Relaxed structures from a DFT study of these cases:
- the reaction Hhfac → hfac* + H* (by O-H scission; Hhfac = hexafluoroacetylacetone (enol)) on bare Ru(0001)
- the reaction Hhfac → C5HF6O2* + H* (by C-H scission; Hhfac = hexafluoroacetylacetone (enol)) on bare Ru(0001)
- hexafluoroacetylacetone (enol) adsorbed on bare Ru(0001)

They can include metastable forms and reference structures, such as a clean host or a free molecule. Learned potentials proposed many of the starting structures, and made any amorphous part.

A slab (C5F6H2O2Ru64), relaxed in r2SCAN+rVV10 with the first 32 atoms held:
79
Lattice="10.788 0 0 -5.394 9.3427 0 0 0 27.5" pbc="T T F"
Ru 0 1.557 6
Ru 2.697 1.557 6
Ru 5.394 1.557 6
Ru 8.091 1.557 6
Ru -1.348 3.893 6
Ru 1.348 3.893 6
Ru 4.045 3.893 6
Ru 6.743 3.893 6
Ru -2.697 6.228 6
Ru 0 6.228 6
Ru 2.697 6.228 6
Ru 5.394 6.228 6
Ru -4.045 8.564 6
Ru -1.348 8.564 6
Ru 1.348 8.564 6
Ru 4.045 8.564 6
Ru 1.348 0.779 8.126
Ru 4.045 0.779 8.126
Ru 6.743 0.779 8.126
Ru 9.44 0.779 8.126
Ru 0 3.114 8.126
Ru 2.697 3.114 8.126
Ru 5.394 3.114 8.126
Ru 8.091 3.114 8.126
Ru -1.348 5.45 8.126
Ru 1.348 5.45 8.126
Ru 4.045 5.45 8.126
Ru 6.743 5.45 8.126
Ru -2.697 7.786 8.126
Ru 0 7.786 8.126
Ru 2.697 7.786 8.126
Ru 5.394 7.786 8.126
Ru 2.705 1.555 10.241
Ru -0.005 6.231 10.25
Ru 2.693 6.233 10.249
Ru 5.391 6.208 10.236
Ru -4.037 8.572 10.232
Ru -1.353 8.562 10.23
Ru 0 1.565 10.251
Ru 5.401 1.559 10.263
Ru 8.096 1.553 10.272
Ru -1.355 3.894 10.264
Ru 1.345 3.89 10.253
Ru 4.039 3.898 10.259
Ru 6.746 3.877 10.269
Ru -2.696 6.247 10.262
Ru 1.348 8.565 10.257
Ru 4.036 8.57 10.263
Ru 4.077 0.792 12.285
Ru 6.736 0.775 12.304
Ru 2.718 3.135 12.297
Ru 5.383 3.101 12.301
Ru 8.08 3.104 12.302
Ru -0.02 3.161 12.304
Ru 4.026 5.432 12.287
Ru 6.738 5.405 12.294
Ru -1.343 5.47 12.294
Ru 1.349 5.469 12.295
Ru 5.385 7.708 12.268
Ru -0.006 7.785 12.301
Ru 2.646 7.774 12.297
Ru 1.378 0.843 12.391
Ru 9.45 0.773 12.356
Ru -2.758 7.763 12.378
O 5.747 7.538 14.273
C -3.705 7.906 14.341
C 1.881 0.02 14.421
C 0.788 0.959 14.417
O 10.226 0.54 14.533
H 4.912 8.883 14.618
H 2.816 0.369 14.85
F 0.06 3.173 14.818
F 2.18 2.746 15.116
C 0.95 2.215 15.228
F -3.1 5.78 15.203
C -3.004 7.107 15.423
F -1.699 7.416 15.523
F 0.711 2.019 16.524
F -3.558 7.339 16.63

A slab (C5F6H2O2Ru64), relaxed in r2SCAN+rVV10 with the first 32 atoms held:
79
Lattice="10.788 0 0 -5.394 9.3427 0 0 0 27.5" pbc="T T F"
Ru 0 1.557 6
Ru 2.697 1.557 6
Ru 5.394 1.557 6
Ru 8.091 1.557 6
Ru -1.348 3.893 6
Ru 1.348 3.893 6
Ru 4.045 3.893 6
Ru 6.743 3.893 6
Ru -2.697 6.228 6
Ru 0 6.228 6
Ru 2.697 6.228 6
Ru 5.394 6.228 6
Ru -4.045 8.564 6
Ru -1.348 8.564 6
Ru 1.348 8.564 6
Ru 4.045 8.564 6
Ru 1.348 0.779 8.126
Ru 4.045 0.779 8.126
Ru 6.743 0.779 8.126
Ru 9.44 0.779 8.126
Ru 0 3.114 8.126
Ru 2.697 3.114 8.126
Ru 5.394 3.114 8.126
Ru 8.091 3.114 8.126
Ru -1.348 5.45 8.126
Ru 1.348 5.45 8.126
Ru 4.045 5.45 8.126
Ru 6.743 5.45 8.126
Ru -2.697 7.786 8.126
Ru 0 7.786 8.126
Ru 2.697 7.786 8.126
Ru 5.394 7.786 8.126
Ru 0 1.565 10.237
Ru 2.693 1.56 10.247
Ru 8.098 1.551 10.245
Ru -1.35 3.879 10.234
Ru 0.025 6.244 10.235
Ru -1.354 8.565 10.25
Ru 5.394 1.558 10.253
Ru 1.336 3.884 10.257
Ru 4.04 3.899 10.26
Ru 6.734 3.896 10.251
Ru -2.712 6.231 10.268
Ru 2.711 6.234 10.264
Ru 5.406 6.227 10.262
Ru -4.047 8.564 10.259
Ru 1.341 8.568 10.257
Ru 4.048 8.557 10.264
Ru 6.733 0.743 12.295
Ru 9.446 0.741 12.289
Ru 1.347 0.786 12.302
Ru 4.029 0.762 12.294
Ru 2.675 3.105 12.292
Ru 5.338 3.105 12.298
Ru -1.29 5.499 12.255
Ru 1.4 5.47 12.288
Ru 4.042 5.466 12.297
Ru -2.712 7.835 12.299
Ru 0.008 7.81 12.286
Ru 2.699 7.799 12.302
Ru 5.399 7.787 12.303
Ru 8.054 3.039 12.38
Ru -0.018 3.187 12.386
Ru 6.779 5.431 12.388
C 8.891 3.027 14.431
C 7.561 3.582 14.42
C -0.668 3.832 14.352
O 7.287 4.914 14.405
O -0.992 5.244 14.366
H -1.96 5.334 14.641
F 5.258 3.085 14.734
H 9 2.038 14.867
F 6.677 1.48 15.152
C 6.522 2.816 15.206
F 1.437 4.323 15.327
C 0.318 3.594 15.478
F 0.67 2.299 15.555
F 6.516 3.17 16.49
F -0.21 3.934 16.672

A slab (C5F6H2O2Ru64), relaxed in r2SCAN+rVV10 with the first 32 atoms held:
79
Lattice="10.788 0 0 -5.394 9.3427 0 0 0 27.5" pbc="T T F"
Ru 0 1.557 6
Ru 2.697 1.557 6
Ru 5.394 1.557 6
Ru 8.091 1.557 6
Ru -1.348 3.893 6
Ru 1.348 3.893 6
Ru 4.045 3.893 6
Ru 6.743 3.893 6
Ru -2.697 6.228 6
Ru 0 6.228 6
Ru 2.697 6.228 6
Ru 5.394 6.228 6
Ru -4.045 8.564 6
Ru -1.348 8.564 6
Ru 1.348 8.564 6
Ru 4.045 8.564 6
Ru 1.348 0.779 8.126
Ru 4.045 0.779 8.126
Ru 6.743 0.779 8.126
Ru 9.44 0.779 8.126
Ru 0 3.114 8.126
Ru 2.697 3.114 8.126
Ru 5.394 3.114 8.126
Ru 8.091 3.114 8.126
Ru -1.348 5.45 8.126
Ru 1.348 5.45 8.126
Ru 4.045 5.45 8.126
Ru 6.743 5.45 8.126
Ru -2.697 7.786 8.126
Ru 0 7.786 8.126
Ru 2.697 7.786 8.126
Ru 5.394 7.786 8.126
Ru 5.39 1.562 10.246
Ru -1.356 3.896 10.25
Ru 6.743 3.893 10.247
Ru 0.006 6.214 10.232
Ru 2.701 6.24 10.246
Ru -1.369 8.568 10.236
Ru 1.36 8.569 10.231
Ru 0 1.557 10.262
Ru 2.698 1.562 10.267
Ru 8.105 1.557 10.251
Ru 1.346 3.876 10.254
Ru 4.038 3.893 10.259
Ru -2.692 6.231 10.253
Ru 5.387 6.239 10.253
Ru -4.051 8.564 10.264
Ru 4.029 8.557 10.267
Ru 1.336 0.788 12.3
Ru 6.691 0.824 12.299
Ru 9.464 0.795 12.299
Ru -0.019 3.098 12.297
Ru 2.695 3.099 12.298
Ru 8.099 3.134 12.299
Ru 5.393 3.157 12.284
Ru -1.371 5.44 12.291
Ru 1.349 5.426 12.305
Ru 4.075 5.445 12.298
Ru 6.758 5.457 12.292
Ru -2.728 7.771 12.303
Ru -0.038 7.787 12.28
Ru 5.406 7.8 12.309
Ru 4.106 0.791 12.351
Ru 2.689 7.784 12.521
O 5.484 0.51 14.04
C 0.301 8.471 14.256
O 1.653 5.75 14.446
C 2.412 6.961 14.466
C 1.766 8.234 14.466
H 0.808 5.891 14.91
F 4.285 5.629 14.994
H 2.288 9.036 14.988
F -1.9 8.318 15.163
C 3.588 6.73 15.38
F 4.438 7.763 15.401
C -0.607 8.056 15.399
F -0.531 6.707 15.657
F -0.283 8.666 16.548
F 3.19 6.502 16.642

A slab (C5F6H2O2Ru64), relaxed in r2SCAN+rVV10 with the first 32 atoms held:
79
Lattice="10.788 0 0 -5.394 9.3427 0 0 0 27.5" pbc="T T F"
Ru 0 1.557 6
Ru 2.697 1.557 6
Ru 5.394 1.557 6
Ru 8.091 1.557 6
Ru -1.348 3.893 6
Ru 1.348 3.893 6
Ru 4.045 3.893 6
Ru 6.743 3.893 6
Ru -2.697 6.228 6
Ru 0 6.228 6
Ru 2.697 6.228 6
Ru 5.394 6.228 6
Ru -4.045 8.564 6
Ru -1.348 8.564 6
Ru 1.348 8.564 6
Ru 4.045 8.564 6
Ru 1.348 0.779 8.126
Ru 4.045 0.779 8.126
Ru 6.743 0.779 8.126
Ru 9.44 0.779 8.126
Ru 0 3.114 8.126
Ru 2.697 3.114 8.126
Ru 5.394 3.114 8.126
Ru 8.091 3.114 8.126
Ru -1.348 5.45 8.126
Ru 1.348 5.45 8.126
Ru 4.045 5.45 8.126
Ru 6.743 5.45 8.126
Ru -2.697 7.786 8.126
Ru 0 7.786 8.126
Ru 2.697 7.786 8.126
Ru 5.394 7.786 8.126
Ru 5.41 1.57 10.236
Ru 4.039 3.894 10.249
Ru -2.691 6.222 10.241
Ru 0 6.234 10.23
Ru 2.693 6.232 10.249
Ru -1.35 8.553 10.232
Ru 0.007 1.555 10.272
Ru 2.688 1.562 10.263
Ru 8.106 1.562 10.269
Ru -1.347 3.886 10.263
Ru 1.348 3.893 10.257
Ru 6.735 3.896 10.26
Ru 5.395 6.233 10.253
Ru -4.052 8.561 10.25
Ru 1.333 8.554 10.262
Ru 4.041 8.57 10.264
Ru 4.108 0.825 12.268
Ru 6.78 0.805 12.294
Ru 9.443 0.793 12.301
Ru 0 3.122 12.303
Ru 5.4 3.14 12.287
Ru 8.097 3.131 12.301
Ru 2.681 3.165 12.297
Ru -1.344 5.416 12.285
Ru 4.029 5.441 12.295
Ru 6.736 5.421 12.298
Ru 1.347 5.455 12.301
Ru 2.682 7.772 12.294
Ru 5.344 7.78 12.304
Ru 1.359 0.772 12.356
Ru -2.737 7.729 12.391
Ru -0.011 7.85 12.379
O 4.437 0.599 14.274
C -0.607 8.602 14.342
C -1.77 7.705 14.42
C -3.131 8.181 14.415
O 1.949 0.216 14.533
H 2.855 0.648 14.618
H -1.604 6.721 14.849
F 5.376 7.702 14.817
F 6.807 6.08 15.113
C -4.137 7.411 15.226
F 1.538 9.141 15.203
C 0.436 8.395 15.425
F 0.82 7.11 15.525
F -4.086 7.715 16.522
F -0.041 8.76 16.631

A slab (C5F6H2O2Ru64), relaxed in r2SCAN+rVV10 with the first 32 atoms held:
79
Lattice="10.788 0 0 -5.394 9.3427 0 0 0 27.5" pbc="T T F"
Ru 0 1.557 6
Ru 2.697 1.557 6
Ru 5.394 1.557 6
Ru 8.091 1.557 6
Ru -1.348 3.893 6
Ru 1.348 3.893 6
Ru 4.045 3.893 6
Ru 6.743 3.893 6
Ru -2.697 6.228 6
Ru 0 6.228 6
Ru 2.697 6.228 6
Ru 5.394 6.228 6
Ru -4.045 8.564 6
Ru -1.348 8.564 6
Ru 1.348 8.564 6
Ru 4.045 8.564 6
Ru 1.348 0.779 8.126
Ru 4.045 0.779 8.126
Ru 6.743 0.779 8.126
Ru 9.44 0.779 8.126
Ru 0 3.114 8.126
Ru 2.697 3.114 8.126
Ru 5.394 3.114 8.126
Ru 8.091 3.114 8.126
Ru -1.348 5.45 8.126
Ru 1.348 5.45 8.126
Ru 4.045 5.45 8.126
Ru 6.743 5.45 8.126
Ru -2.697 7.786 8.126
Ru 0 7.786 8.126
Ru 2.697 7.786 8.126
Ru 5.394 7.786 8.126
Ru 2.691 1.563 10.241
Ru 5.408 1.56 10.225
Ru 4.041 3.89 10.25
Ru -2.699 6.212 10.242
Ru -1.344 8.562 10.214
Ru 1.352 8.567 10.245
Ru -0.004 1.555 10.275
Ru 8.095 1.564 10.267
Ru -1.346 3.88 10.251
Ru 1.339 3.888 10.251
Ru 6.734 3.895 10.257
Ru -0.003 6.245 10.265
Ru 2.682 6.233 10.263
Ru 5.392 6.235 10.259
Ru -4.06 8.569 10.258
Ru 4.044 8.565 10.254
Ru 4.041 0.798 12.282
Ru 6.757 0.805 12.301
Ru 9.423 0.774 12.305
Ru -0.002 3.103 12.298
Ru 5.38 3.109 12.289
Ru 8.08 3.094 12.295
Ru 2.694 3.156 12.293
Ru -1.363 5.435 12.32
Ru 1.361 5.438 12.32
Ru 6.697 5.431 12.298
Ru 4.035 5.45 12.3
Ru -2.743 7.713 12.328
Ru 2.691 7.795 12.325
Ru 5.354 7.778 12.3
Ru 1.373 0.786 12.353
Ru -0.041 7.823 12.423
H 1.313 7.034 13.408
C -1.498 8.177 13.968
C 3.625 0.266 14.259
O -1.512 5.78 14.296
O 2.236 0.696 14.447
C -2.086 6.968 14.458
H 1.78 0.077 15.041
F 5.737 0.585 15.285
F 6.804 5.812 15.263
C 4.427 0.873 15.389
F 4.307 2.21 15.444
C -3.126 6.808 15.562
F -3.902 7.904 15.801
F 4.008 0.393 16.583
F -2.539 6.502 16.717

A slab (C5F6H2O2Ru64), relaxed in r2SCAN+rVV10 with the first 32 atoms held:
79
Lattice="10.788 0 0 -5.394 9.3427 0 0 0 27.5" pbc="T T F"
Ru 0 1.557 6
Ru 2.697 1.557 6
Ru 5.394 1.557 6
Ru 8.091 1.557 6
Ru -1.348 3.893 6
Ru 1.348 3.893 6
Ru 4.045 3.893 6
Ru 6.743 3.893 6
Ru -2.697 6.228 6
Ru 0 6.228 6
Ru 2.697 6.228 6
Ru 5.394 6.228 6
Ru -4.045 8.564 6
Ru -1.348 8.564 6
Ru 1.348 8.564 6
Ru 4.045 8.564 6
Ru 1.348 0.779 8.126
Ru 4.045 0.779 8.126
Ru 6.743 0.779 8.126
Ru 9.44 0.779 8.126
Ru 0 3.114 8.126
Ru 2.697 3.114 8.126
Ru 5.394 3.114 8.126
Ru 8.091 3.114 8.126
Ru -1.348 5.45 8.126
Ru 1.348 5.45 8.126
Ru 4.045 5.45 8.126
Ru 6.743 5.45 8.126
Ru -2.697 7.786 8.126
Ru 0 7.786 8.126
Ru 2.697 7.786 8.126
Ru 5.394 7.786 8.126
Ru 5.391 1.56 10.249
Ru 8.104 1.554 10.247
Ru 1.347 3.881 10.249
Ru 0.009 6.212 10.216
Ru -1.375 8.574 10.226
Ru 1.365 8.573 10.227
Ru -0.001 1.554 10.261
Ru 2.699 1.563 10.267
Ru -1.356 3.896 10.259
Ru 4.038 3.891 10.257
Ru 6.744 3.893 10.253
Ru -2.695 6.229 10.266
Ru 2.694 6.234 10.257
Ru 5.389 6.24 10.251
Ru -4.053 8.564 10.263
Ru 4.032 8.558 10.272
Ru -0.03 7.791 12.234
Ru 1.332 0.786 12.297
Ru 4.109 0.788 12.346
Ru 6.691 0.82 12.308
Ru 9.464 0.799 12.3
Ru -0.008 3.084 12.295
Ru 2.694 3.094 12.296
Ru 5.39 3.146 12.284
Ru 8.095 3.108 12.321
Ru -1.351 5.447 12.309
Ru 1.352 5.438 12.313
Ru 4.078 5.445 12.302
Ru 6.747 5.463 12.313
Ru -2.723 7.789 12.307
Ru 5.409 7.803 12.306
Ru 2.683 7.785 12.461
H -2.69 4.675 13.392
O 5.475 0.441 14.034
C 0.26 8.396 14.228
O 1.599 5.666 14.297
C 2.275 6.799 14.475
C 1.704 8.101 14.465
F 4.24 5.52 14.811
F -2.008 8.226 14.941
H 2.26 8.88 14.984
C 3.515 6.57 15.32
C -0.721 7.921 15.287
F 4.341 7.621 15.388
F -0.675 6.602 15.487
F -0.501 8.521 16.468
F 3.191 6.225 16.566
